Relaxed structures from a DFT study of the reaction N-H* + Si(nPr)Cl3 → N-Si(nPr)Cl2* + HCl (first ligand exchange) on β-Si3N4(0001) with 6.0 NH2 and 6.0 NH per nm²

They can include metastable forms and reference structures, such as a clean host or a free molecule. Learned potentials proposed many of the starting structures, and made any amorphous part.

A slab (C3Cl3H52N69Si46), relaxed in r2SCAN+rVV10 with the first 60 atoms held:
173
Lattice="13.1581 0 0 -6.5791 11.3953 0 0 0 27.5" pbc="T T F"
H 10.907 0.976 6
H 6.859 1.361 6
H 1.971 1.461 6
H 4.328 4.775 6
H 0.28 5.159 6
H 8.55 5.26 6
H -2.251 8.573 6
H 6.859 8.958 6
H 1.971 9.058 6
H 4.546 1.866 6.36
H -0.657 2.727 6.36
H 9.269 3.005 6.359
H -2.033 5.664 6.36
H 5.922 6.525 6.36
H 2.689 6.803 6.359
H 4.546 9.463 6.36
H -0.657 10.323 6.36
H -3.89 10.602 6.359
N 8.772 0 7.197
Si 10.487 0.212 7.197
Si 7.731 1.379 7.197
Si 1.52 2.207 7.197
N -0.203 2.392 7.197
N 4.609 2.426 7.197
N 8.752 2.779 7.197
N 2.193 3.798 7.197
Si 3.908 4.011 7.197
Si 1.152 5.177 7.197
Si 8.099 6.006 7.197
N -1.97 6.225 7.197
N 6.376 6.191 7.197
N 2.173 6.577 7.197
N -4.386 7.597 7.197
Si -2.672 7.809 7.197
Si 7.731 8.975 7.197
Si 1.52 9.804 7.197
N -0.203 9.989 7.197
N 4.609 10.023 7.197
N -4.406 10.375 7.197
N 4.386 0 8.649
N 10.985 1.02 8.649
N 1.97 1.372 8.649
N 6.783 1.406 8.649
Si 5.059 1.591 8.649
Si -1.152 2.42 8.649
Si 9.251 3.586 8.649
N -2.193 3.799 8.649
N 4.406 4.818 8.649
N 0.203 5.205 8.649
N 8.549 5.171 8.649
Si -1.52 5.389 8.649
Si 5.427 6.218 8.649
Si 2.672 7.384 8.649
N 4.386 7.597 8.649
N -2.173 8.617 8.649
N 1.97 8.969 8.649
N 6.782 9.003 8.649
Si 5.059 9.188 8.649
Si -1.152 10.017 8.649
Si -3.908 11.183 8.649
N 8.772 0.001 10.129
Si 10.493 0.2 10.101
Si 7.738 1.39 10.101
Si 1.506 2.208 10.101
N -0.218 2.392 10.094
N 4.618 2.412 10.096
N 8.759 2.793 10.095
N 2.193 3.798 10.13
Si 3.914 3.999 10.103
Si 1.159 5.189 10.102
Si 8.084 6.006 10.102
N -1.962 6.211 10.094
N 6.359 6.19 10.095
N 2.181 6.591 10.095
N -4.386 7.596 10.13
Si -2.665 7.797 10.101
Si 7.739 8.987 10.101
Si 1.506 9.805 10.1
N -0.219 9.989 10.095
N 4.618 10.01 10.094
N -4.397 10.389 10.095
N 10.991 1.004 11.554
N 1.953 1.377 11.556
N 6.795 1.417 11.557
Si 5.076 1.587 11.559
Si -1.164 2.409 11.555
Si 9.245 3.602 11.556
N -2.194 3.799 11.647
N 4.41 4.801 11.557
N 0.216 5.217 11.556
N 8.53 5.175 11.557
Si -1.504 5.385 11.555
Si 5.415 6.207 11.557
Si 2.666 7.401 11.556
N 4.386 7.598 11.649
N -2.17 8.6 11.555
N 1.953 8.975 11.552
N 6.796 9.015 11.556
Si 5.077 9.184 11.554
Si -1.162 10.003 11.557
Si -3.912 11.198 11.558
N 4.387 -0.001 11.655
N -0.159 2.421 12.937
N 4.567 2.454 12.943
N 8.753 2.726 12.939
N -2.019 6.249 12.936
N 6.42 6.216 12.939
N 2.169 6.526 12.937
N -0.153 10.009 12.939
N 4.571 10.053 12.937
N -4.405 10.321 12.939
Si 10.482 0.228 13.018
Si 7.729 1.36 13.016
Si 1.534 2.211 13.018
Si 3.897 4.027 13.022
Si 1.143 5.162 13.02
Si 8.114 6.006 13.02
Si -2.686 7.82 13.014
Si 7.721 8.959 13.02
Si 1.544 9.805 13.017
N 8.778 -0.001 13.175
N 2.193 3.799 13.183
N 8.769 7.596 13.183
H 4.144 1.823 13.623
H 9.511 2.68 13.62
H -0.5 3.095 13.621
H -2.431 5.616 13.621
H 2.918 6.495 13.627
H 6.078 6.891 13.623
H 4.158 9.416 13.617
H -3.652 10.279 13.624
H -0.492 10.686 13.622
N 10.912 1.129 14.428
N 6.738 1.284 14.436
N 2.093 1.377 14.424
N 4.334 4.928 14.43
N 0.144 5.093 14.43
N 8.676 5.176 14.428
N -2.236 8.72 14.423
N 6.723 8.889 14.43
N 2.111 8.988 14.42
H -1.247 8.889 14.541
H 1.778 0.427 14.562
H 11.889 1.334 14.577
H 6.083 2.041 14.578
H 8.369 4.223 14.562
H 5.313 5.132 14.572
H -0.517 5.844 14.566
H 1.824 8.046 14.629
H 6.06 9.637 14.575
H 2.278 9.543 15.245
H 10.463 0.816 15.277
H 7.27 1.098 15.277
H 2.038 1.913 15.279
H 3.891 4.619 15.284
H 0.642 4.883 15.284
H 8.612 5.71 15.284
H -2.655 8.379 15.278
H 7.214 8.658 15.282
H 4.467 0.349 15.748
H -0.247 10.05 16.152
C 4.271 0.374 16.821
H -3.104 11.05 17.03
H 3.899 1.369 17.075
C -0.484 10.069 17.223
H 6.285 0.814 17.44
H -1.229 9.282 17.391
C 5.528 0.043 17.614
Cl 1.605 7.67 17.648
Cl 2.594 10.833 17.6
Si 1.049 9.579 18.115
H 5.315 0.061 18.687
Cl 0.817 9.695 20.138

A slab (C3Cl3H52N69Si46), relaxed in r2SCAN+rVV10 with the first 60 atoms held:
173
Lattice="13.1581 0 0 -6.5791 11.3953 0 0 0 27.5" pbc="T T F"
H 10.907 0.976 6
H 6.859 1.361 6
H 1.971 1.461 6
H 4.328 4.775 6
H 0.28 5.159 6
H 8.55 5.26 6
H -2.251 8.573 6
H 6.859 8.958 6
H 1.971 9.058 6
H 4.546 1.866 6.36
H -0.657 2.727 6.36
H 9.269 3.005 6.359
H -2.033 5.664 6.36
H 5.922 6.525 6.36
H 2.689 6.803 6.359
H 4.546 9.463 6.36
H -0.657 10.323 6.36
H -3.89 10.602 6.359
N 8.772 0 7.197
Si 10.487 0.212 7.197
Si 7.731 1.379 7.197
Si 1.52 2.207 7.197
N -0.203 2.392 7.197
N 4.609 2.426 7.197
N 8.752 2.779 7.197
N 2.193 3.798 7.197
Si 3.908 4.011 7.197
Si 1.152 5.177 7.197
Si 8.099 6.006 7.197
N -1.97 6.225 7.197
N 6.376 6.191 7.197
N 2.173 6.577 7.197
N -4.386 7.597 7.197
Si -2.672 7.809 7.197
Si 7.731 8.975 7.197
Si 1.52 9.804 7.197
N -0.203 9.989 7.197
N 4.609 10.023 7.197
N -4.406 10.375 7.197
N 4.386 0 8.649
N 10.985 1.02 8.649
N 1.97 1.372 8.649
N 6.783 1.406 8.649
Si 5.059 1.591 8.649
Si -1.152 2.42 8.649
Si 9.251 3.586 8.649
N -2.193 3.799 8.649
N 4.406 4.818 8.649
N 0.203 5.205 8.649
N 8.549 5.171 8.649
Si -1.52 5.389 8.649
Si 5.427 6.218 8.649
Si 2.672 7.384 8.649
N 4.386 7.597 8.649
N -2.173 8.617 8.649
N 1.97 8.969 8.649
N 6.782 9.003 8.649
Si 5.059 9.188 8.649
Si -1.152 10.017 8.649
Si -3.908 11.183 8.649
N 8.772 0 10.13
Si 10.493 0.201 10.102
Si 7.738 1.39 10.102
Si 1.506 2.208 10.102
N -0.219 2.392 10.095
N 4.617 2.413 10.095
N 8.76 2.792 10.095
N 2.192 3.799 10.131
Si 3.914 3.999 10.102
Si 1.159 5.189 10.103
Si 8.085 6.006 10.102
N -1.962 6.211 10.095
N 6.36 6.19 10.095
N 2.181 6.591 10.095
N -4.385 7.597 10.13
Si -2.665 7.797 10.1
Si 7.738 8.987 10.102
Si 1.506 9.804 10.101
N -0.219 9.989 10.095
N 4.617 10.01 10.094
N -4.398 10.389 10.095
N 10.99 1.005 11.556
N 1.953 1.377 11.557
N 6.795 1.419 11.556
Si 5.075 1.586 11.556
Si -1.163 2.409 11.557
Si 9.246 3.602 11.556
N -2.193 3.799 11.649
N 4.411 4.8 11.555
N 0.216 5.22 11.559
N 8.53 5.175 11.556
Si -1.504 5.386 11.557
Si 5.415 6.207 11.556
Si 2.668 7.4 11.557
N 4.386 7.598 11.648
N -2.168 8.599 11.554
N 1.95 8.972 11.555
N 6.795 9.016 11.555
Si 5.076 9.185 11.555
Si -1.162 10.005 11.556
Si -3.913 11.198 11.557
N -2.193 11.394 11.65
N -0.157 2.42 12.938
N 4.563 2.45 12.937
N 8.753 2.727 12.939
N 6.419 6.217 12.938
N -2.022 6.251 12.938
N 2.18 6.522 12.941
N -0.156 10.016 12.941
N 4.567 10.053 12.936
N -4.409 10.322 12.938
Si 10.478 0.229 13.019
Si 7.724 1.364 13.018
Si 1.538 2.209 13.02
Si 3.899 4.023 13.018
Si 1.145 5.162 13.022
Si 8.113 6.006 13.019
Si -2.69 7.823 13.012
Si 7.719 8.96 13.02
Si 1.541 9.807 13.017
N 8.773 0.002 13.181
N 2.194 3.799 13.184
N 8.767 7.596 13.182
H 4.149 1.818 13.622
H 9.509 2.683 13.621
H -0.499 3.091 13.626
H -2.441 5.618 13.619
H 2.943 6.463 13.615
H 6.078 6.893 13.621
H 4.149 9.419 13.616
H -3.656 10.281 13.624
H -0.485 10.713 13.609
N 10.913 1.128 14.43
N 6.724 1.288 14.427
N 2.098 1.379 14.43
N 4.343 4.921 14.426
N 0.142 5.098 14.43
N 8.674 5.177 14.429
N -2.247 8.735 14.414
N 6.72 8.887 14.428
N 2.116 8.982 14.413
H -0.528 5.845 14.544
H -1.266 8.959 14.509
H 1.778 0.431 14.568
H 11.892 1.327 14.575
H 6.061 2.036 14.571
H 8.363 4.225 14.561
H 5.323 5.126 14.56
H 1.889 8.01 14.56
H 6.054 9.633 14.572
H 10.469 0.811 15.28
H 7.221 1.063 15.278
H 2.031 1.919 15.282
H 3.915 4.589 15.279
H 0.653 4.929 15.287
H 8.597 5.712 15.283
H -2.64 8.39 15.278
H 7.21 8.656 15.281
H 2.184 9.513 15.268
H 0.06 8.233 16.152
H -0.848 10.602 16.197
Cl 2.583 6.419 17.133
C -0.114 8.08 17.224
H -0.542 7.073 17.32
C -0.797 10.547 17.287
H -2.099 8.855 17.483
H 0.192 10.888 17.598
H -1.53 11.251 17.685
C -1.084 9.134 17.781
Cl 2.7 9.611 17.931
Si 1.537 7.925 18.036
H -1.078 9.106 18.875
Cl 1.314 7.476 20.015

A slab (C3Cl3H52N69Si46), relaxed in r2SCAN+rVV10 with the first 60 atoms held:
173
Lattice="13.1581 0 0 -6.5791 11.3953 0 0 0 27.5" pbc="T T F"
H 10.907 0.976 6
H 6.859 1.361 6
H 1.971 1.461 6
H 4.328 4.775 6
H 0.28 5.159 6
H 8.55 5.26 6
H -2.251 8.573 6
H 6.859 8.958 6
H 1.971 9.058 6
H 4.546 1.866 6.36
H -0.657 2.727 6.36
H 9.268 3.005 6.359
H -2.033 5.664 6.36
H 5.922 6.525 6.36
H 2.69 6.803 6.359
H 4.546 9.463 6.36
H -0.657 10.323 6.36
H -3.89 10.602 6.359
N 8.772 0 7.197
Si 10.487 0.212 7.197
Si 7.731 1.378 7.197
Si 1.52 2.207 7.197
N -0.203 2.392 7.197
N 4.609 2.426 7.197
N 8.752 2.779 7.197
N 2.193 3.798 7.197
Si 3.908 4.011 7.197
Si 1.152 5.177 7.197
Si 8.099 6.006 7.197
N -1.97 6.225 7.197
N 6.376 6.19 7.197
N 2.173 6.577 7.197
N -4.386 7.597 7.197
Si -2.672 7.809 7.197
Si 7.731 8.975 7.197
Si 1.52 9.804 7.197
N -0.203 9.989 7.197
N 4.609 10.023 7.197
N -4.406 10.375 7.197
N 4.386 0 8.649
N 10.985 1.02 8.649
N 1.97 1.372 8.649
N 6.782 1.406 8.649
Si 5.059 1.591 8.649
Si -1.152 2.42 8.649
Si 9.251 3.586 8.649
N -2.193 3.798 8.649
N 4.406 4.818 8.649
N 0.203 5.205 8.649
N 8.549 5.171 8.649
Si -1.52 5.39 8.649
Si 5.427 6.218 8.649
Si 2.672 7.384 8.649
N 4.386 7.597 8.649
N -2.173 8.617 8.649
N 1.97 8.969 8.649
N 6.782 9.003 8.649
Si 5.059 9.188 8.649
Si -1.152 10.017 8.649
Si -3.908 11.183 8.649
N 8.772 0.001 10.129
Si 10.493 0.201 10.102
Si 7.738 1.39 10.102
Si 1.506 2.208 10.102
N -0.219 2.392 10.095
N 4.616 2.413 10.095
N 8.758 2.793 10.095
N 2.193 3.798 10.131
Si 3.914 3.999 10.103
Si 1.159 5.189 10.102
Si 8.085 6.006 10.103
N -1.963 6.211 10.095
N 6.36 6.19 10.095
N 2.181 6.59 10.094
N -4.386 7.597 10.131
Si -2.665 7.797 10.101
Si 7.738 8.987 10.102
Si 1.506 9.805 10.101
N -0.219 9.989 10.095
N 4.618 10.011 10.095
N -4.398 10.389 10.096
N 10.989 1.003 11.556
N 1.952 1.376 11.557
N 6.793 1.418 11.555
Si 5.074 1.588 11.557
Si -1.164 2.408 11.556
Si 9.244 3.601 11.558
N 10.963 3.797 11.649
N 4.411 4.802 11.556
N 0.215 5.217 11.556
N 8.531 5.175 11.558
Si -1.505 5.383 11.555
Si 5.416 6.208 11.557
Si 2.668 7.401 11.555
N 4.387 7.598 11.649
N -2.168 8.6 11.556
N 1.953 8.974 11.552
N 6.796 9.019 11.558
Si 5.075 9.186 11.558
Si -1.161 10.005 11.557
Si -3.911 11.198 11.557
N 4.387 -0.001 11.652
N -0.158 2.42 12.939
N 4.56 2.454 12.937
N 8.749 2.726 12.941
N -2.02 6.246 12.936
N 6.421 6.219 12.939
N 2.173 6.524 12.935
N -0.155 10.012 12.94
N 4.564 10.052 12.94
N -4.402 10.32 12.941
Si 10.475 0.228 13.019
Si 7.721 1.361 13.019
Si 1.537 2.213 13.017
Si 3.896 4.028 13.02
Si 1.143 5.164 13.02
Si 8.115 6.007 13.021
Si -2.683 7.819 13.014
Si 7.723 8.959 13.021
Si 1.542 9.804 13.018
N 8.771 0 13.178
N 2.192 3.801 13.183
N -4.386 7.597 13.186
H 4.148 1.822 13.622
H 9.507 2.676 13.621
H -0.499 3.095 13.622
H -2.437 5.614 13.619
H 2.925 6.487 13.622
H 6.081 6.896 13.621
H 4.139 9.419 13.618
H -3.643 10.279 13.62
H -0.49 10.693 13.619
N 10.905 1.133 14.428
N 6.716 1.287 14.426
N 2.096 1.379 14.427
N 4.336 4.928 14.428
N 0.144 5.096 14.43
N 8.677 5.178 14.43
N -2.217 8.706 14.432
N 6.721 8.887 14.427
N 2.118 8.974 14.415
H -1.22 8.857 14.524
H 1.759 0.436 14.557
H 11.883 1.34 14.571
H 6.06 2.045 14.559
H 8.37 4.224 14.562
H 5.314 5.134 14.568
H -0.522 5.844 14.564
H 1.799 8.029 14.568
H 6.048 9.628 14.562
H 10.465 0.811 15.279
H 7.222 1.083 15.278
H 2.012 1.916 15.279
H 3.894 4.618 15.282
H 0.643 4.89 15.285
H 8.604 5.711 15.285
H -2.587 8.29 15.278
H 7.214 8.673 15.282
H 2.088 9.514 15.269
H -4.084 10.303 16.032
H -1.564 10.66 16.201
C -4.141 10.419 17.115
H 2.292 0.085 17.331
Cl 0.218 8.054 17.284
C -1.626 10.667 17.296
Cl 1.576 11.078 17.406
H -2.75 8.836 17.549
H -5.02 9.879 17.476
H 4.898 0.324 17.598
C -2.869 9.902 17.771
Si -0.059 9.964 17.96
H -2.95 9.976 18.859
Cl -0.082 9.911 20.001

A slab (C3Cl2H51N69Si46), relaxed in r2SCAN+rVV10 with the first 60 atoms held:
171
Lattice="13.1581 0 0 -6.5791 11.3953 0 0 0 27.5" pbc="T T F"
H 10.907 0.976 6
H 6.859 1.361 6
H 1.971 1.461 6
H 4.328 4.775 6
H 0.28 5.159 6
H 8.55 5.26 6
H -2.251 8.573 6
H 6.859 8.958 6
H 1.971 9.058 6
H 4.546 1.866 6.36
H -0.657 2.727 6.36
H 9.269 3.005 6.359
H -2.033 5.664 6.36
H 5.922 6.525 6.36
H 2.689 6.803 6.359
H 4.546 9.463 6.36
H -0.657 10.323 6.36
H -3.89 10.602 6.359
N 8.772 0 7.197
Si 10.487 0.212 7.197
Si 7.731 1.379 7.197
Si 1.52 2.207 7.197
N -0.203 2.392 7.197
N 4.609 2.426 7.197
N 8.752 2.779 7.197
N 2.193 3.798 7.197
Si 3.908 4.011 7.197
Si 1.152 5.177 7.197
Si 8.099 6.006 7.197
N -1.97 6.225 7.197
N 6.376 6.191 7.197
N 2.173 6.577 7.197
N -4.386 7.597 7.197
Si -2.672 7.809 7.197
Si 7.731 8.975 7.197
Si 1.52 9.804 7.197
N -0.203 9.989 7.197
N 4.609 10.023 7.197
N -4.406 10.375 7.197
N 4.386 0 8.649
N 10.985 1.02 8.649
N 1.97 1.372 8.649
N 6.783 1.406 8.649
Si 5.059 1.591 8.649
Si -1.152 2.42 8.649
Si 9.251 3.586 8.649
N -2.193 3.799 8.649
N 4.406 4.818 8.649
N 0.203 5.205 8.649
N 8.549 5.171 8.649
Si -1.52 5.389 8.649
Si 5.427 6.218 8.649
Si 2.672 7.384 8.649
N 4.386 7.597 8.649
N -2.173 8.617 8.649
N 1.97 8.969 8.649
N 6.782 9.003 8.649
Si 5.059 9.188 8.649
Si -1.152 10.017 8.649
Si -3.908 11.183 8.649
Si 10.492 0.201 10.102
Si 7.738 1.39 10.104
Si 1.505 2.209 10.101
N -0.22 2.393 10.094
N 4.618 2.414 10.094
N 8.762 2.79 10.095
N 2.192 3.8 10.13
Si 3.914 3.998 10.1
Si 1.158 5.189 10.103
Si 8.086 6.006 10.102
N -1.961 6.211 10.095
N 6.361 6.19 10.094
N 2.182 6.591 10.095
N -4.386 7.597 10.128
Si -2.665 7.797 10.101
Si 7.739 8.987 10.1
Si 1.504 9.802 10.106
N -0.219 9.987 10.095
N 4.614 10.008 10.095
N -4.4 10.39 10.092
N 2.192 11.392 10.133
N 4.383 0.003 11.639
N 10.99 1.001 11.556
N 1.951 1.379 11.555
N 6.797 1.421 11.557
Si 5.079 1.586 11.554
Si -1.165 2.408 11.556
Si 9.246 3.601 11.558
N -2.193 3.8 11.649
N 4.41 4.8 11.555
N 0.218 5.228 11.56
N 8.529 5.173 11.556
Si -1.505 5.388 11.559
Si 5.42 6.204 11.556
Si 2.673 7.4 11.551
N -2.17 8.601 11.551
N 1.941 8.967 11.572
N 6.794 9.018 11.553
Si 5.077 9.185 11.555
Si -1.169 10.008 11.553
Si -3.913 11.202 11.552
N 4.389 7.597 11.651
N -0.154 2.428 12.933
N 4.568 2.447 12.938
N 8.751 2.725 12.939
N 6.42 6.215 12.941
N -2.014 6.258 12.939
N 2.207 6.511 12.947
N -0.17 10.035 12.937
N 4.556 10.05 12.936
N -4.403 10.326 12.932
Si 10.474 0.233 13.025
Si 7.718 1.366 13.029
Si 1.538 2.207 13.02
Si 3.902 4.014 13.013
Si 1.144 5.156 13.023
Si 8.117 6.005 13.021
Si -2.687 7.829 13.016
Si 7.729 8.964 13.012
Si 1.517 9.825 13.026
N 8.77 0 13.184
N 2.196 3.798 13.181
N 8.767 7.595 13.171
H 4.16 1.814 13.625
H 9.502 2.686 13.628
H -0.504 3.089 13.625
H -2.419 5.627 13.629
H 3.015 6.36 13.557
H 6.088 6.9 13.619
H -3.644 10.273 13.612
H -0.521 10.703 13.623
H 4.207 9.42 13.651
H 1.903 7.885 14.107
N 10.925 1.138 14.418
N 6.73 1.283 14.437
N 2.1 1.379 14.426
N 4.332 4.927 14.419
N 0.153 5.112 14.433
N 8.678 5.181 14.429
N -2.276 8.749 14.412
N 1.96 8.876 14.415
N 6.736 8.907 14.423
H 11.905 1.341 14.546
H 1.8 0.425 14.563
H 6.069 2.024 14.613
H 8.368 4.233 14.586
H 5.313 5.127 14.56
H -0.502 5.867 14.579
H -1.302 8.945 14.585
H 6.102 9.678 14.577
H 10.492 0.82 15.273
H 7.209 0.992 15.279
H 2.046 1.911 15.283
H 3.9 4.593 15.27
H 0.638 4.877 15.288
H 8.662 5.724 15.281
H -2.722 8.439 15.264
H 7.235 8.674 15.271
H 4.51 7.615 15.395
Si 1.889 8.964 16.091
C 4.44 7.8 16.47
H 4.804 8.821 16.627
H 2.574 6.714 16.654
H 6.365 6.853 16.816
Cl 2.422 10.849 16.769
C 2.978 7.705 16.904
Cl -0.011 8.679 16.885
H 4.982 5.798 17.106
C 5.345 6.823 17.209
H 2.877 7.81 17.99
H 5.387 7.052 18.276

A slab (C3Cl2H51N69Si46), relaxed in r2SCAN+rVV10 with the first 60 atoms held:
171
Lattice="13.1581 0 0 -6.5791 11.3953 0 0 0 27.5" pbc="T T F"
H 10.907 0.976 6
H 6.859 1.361 6
H 1.971 1.461 6
H 4.328 4.775 6
H 0.28 5.159 6
H 8.55 5.26 6
H -2.251 8.573 6
H 6.859 8.958 6
H 1.971 9.058 6
H 4.546 1.866 6.36
H -0.657 2.727 6.36
H 9.269 3.005 6.359
H -2.033 5.664 6.36
H 5.922 6.525 6.36
H 2.689 6.803 6.359
H 4.546 9.463 6.36
H -0.657 10.323 6.36
H -3.89 10.602 6.359
N 8.772 0 7.197
Si 10.487 0.212 7.197
Si 7.731 1.379 7.197
Si 1.52 2.207 7.197
N -0.203 2.392 7.197
N 4.609 2.426 7.197
N 8.752 2.779 7.197
N 2.193 3.798 7.197
Si 3.908 4.011 7.197
Si 1.152 5.177 7.197
Si 8.099 6.006 7.197
N -1.97 6.225 7.197
N 6.376 6.191 7.197
N 2.173 6.577 7.197
N -4.386 7.597 7.197
Si -2.672 7.809 7.197
Si 7.731 8.975 7.197
Si 1.52 9.804 7.197
N -0.203 9.989 7.197
N 4.609 10.023 7.197
N -4.406 10.375 7.197
N 4.386 0 8.649
N 10.985 1.02 8.649
N 1.97 1.372 8.649
N 6.783 1.406 8.649
Si 5.059 1.591 8.649
Si -1.152 2.42 8.649
Si 9.251 3.586 8.649
N -2.193 3.799 8.649
N 4.406 4.818 8.649
N 0.203 5.205 8.649
N 8.549 5.171 8.649
Si -1.52 5.389 8.649
Si 5.427 6.218 8.649
Si 2.672 7.384 8.649
N 4.386 7.597 8.649
N -2.173 8.617 8.649
N 1.97 8.969 8.649
N 6.782 9.003 8.649
Si 5.059 9.188 8.649
Si -1.152 10.017 8.649
Si -3.908 11.183 8.649
Si 10.491 0.201 10.103
Si 7.739 1.391 10.1
Si 1.504 2.207 10.102
N -0.221 2.392 10.096
N 4.613 2.413 10.089
N 8.762 2.791 10.093
N 2.191 3.799 10.131
Si 3.912 3.997 10.098
Si 1.158 5.19 10.104
Si 8.086 6.007 10.102
N -1.962 6.211 10.094
N 6.36 6.191 10.094
N 2.182 6.593 10.098
N -4.386 7.598 10.131
Si -2.665 7.797 10.103
Si 7.739 8.987 10.101
Si 1.505 9.802 10.107
N -0.219 9.984 10.096
N 4.615 10.009 10.095
N -4.4 10.389 10.093
N 2.192 11.392 10.133
N 6.793 1.425 11.547
Si 5.074 1.579 11.544
N 10.986 1.003 11.558
N 1.946 1.374 11.556
Si -1.166 2.408 11.558
Si 9.247 3.603 11.555
N -2.192 3.8 11.647
N 4.409 4.8 11.552
N 0.217 5.229 11.56
N 8.531 5.176 11.556
Si -1.506 5.387 11.558
Si 5.418 6.204 11.555
Si 2.671 7.401 11.557
N -2.167 8.595 11.559
N 1.944 8.971 11.575
N 6.795 9.018 11.555
Si 5.076 9.187 11.555
Si -1.166 10.002 11.556
Si -3.913 11.199 11.554
N -2.195 11.39 11.637
N 4.388 7.598 11.655
N -0.162 2.419 12.94
N 4.54 2.435 12.915
N 8.751 2.73 12.934
N -2.02 6.25 12.938
N 6.423 6.22 12.937
N -0.165 10.031 12.942
N 4.556 10.058 12.933
N -4.4 10.321 12.937
Si 10.469 0.238 13.028
Si 7.709 1.378 13.02
Si 1.532 2.206 13.021
Si 3.893 4.005 13.003
Si 1.14 5.158 13.025
Si 8.119 6.006 13.022
N 2.199 6.516 12.954
Si -2.68 7.823 13.026
Si 7.728 8.961 13.015
Si 1.525 9.833 13.029
N 8.762 0.014 13.185
N 2.189 3.798 13.178
N -4.387 7.597 13.184
H 4.134 1.803 13.604
H 9.498 2.693 13.625
H -0.507 3.085 13.63
H -2.418 5.616 13.63
H 3.005 6.369 13.568
H 6.086 6.898 13.62
H 4.211 9.422 13.646
H -3.642 10.272 13.617
H -0.514 10.71 13.619
H 1.895 7.921 14.18
N 10.903 1.119 14.44
N 6.681 1.327 14.392
N 2.097 1.378 14.427
N 4.359 4.889 14.405
N 0.144 5.104 14.433
N 8.671 5.177 14.432
N -2.24 8.724 14.431
N 2.002 8.919 14.432
N 6.722 8.91 14.425
H 6.009 2.069 14.511
H 5.341 5.093 14.523
H 1.799 0.423 14.561
H 11.873 1.331 14.614
H 8.357 4.228 14.578
H -0.502 5.87 14.565
H -1.259 8.916 14.574
H 6.11 9.702 14.567
H 10.402 0.872 15.283
H 7.106 1.044 15.261
H 2.039 1.909 15.285
H 3.933 4.583 15.268
H 0.656 4.928 15.287
H 8.633 5.717 15.285
H -2.664 8.394 15.288
H 7.236 8.698 15.27
H 4.436 7.262 15.418
Si 2.115 9.111 16.102
C 4.249 7.292 16.493
H 4.471 9.445 16.572
H 3.465 6.551 16.685
Cl 1.739 11.042 16.749
H 5.889 5.922 16.901
C 3.744 8.68 16.875
Cl 0.683 7.904 17.003
H 6.304 7.628 17.09
C 5.513 6.89 17.241
H 3.631 8.775 17.961
H 5.33 6.821 18.316
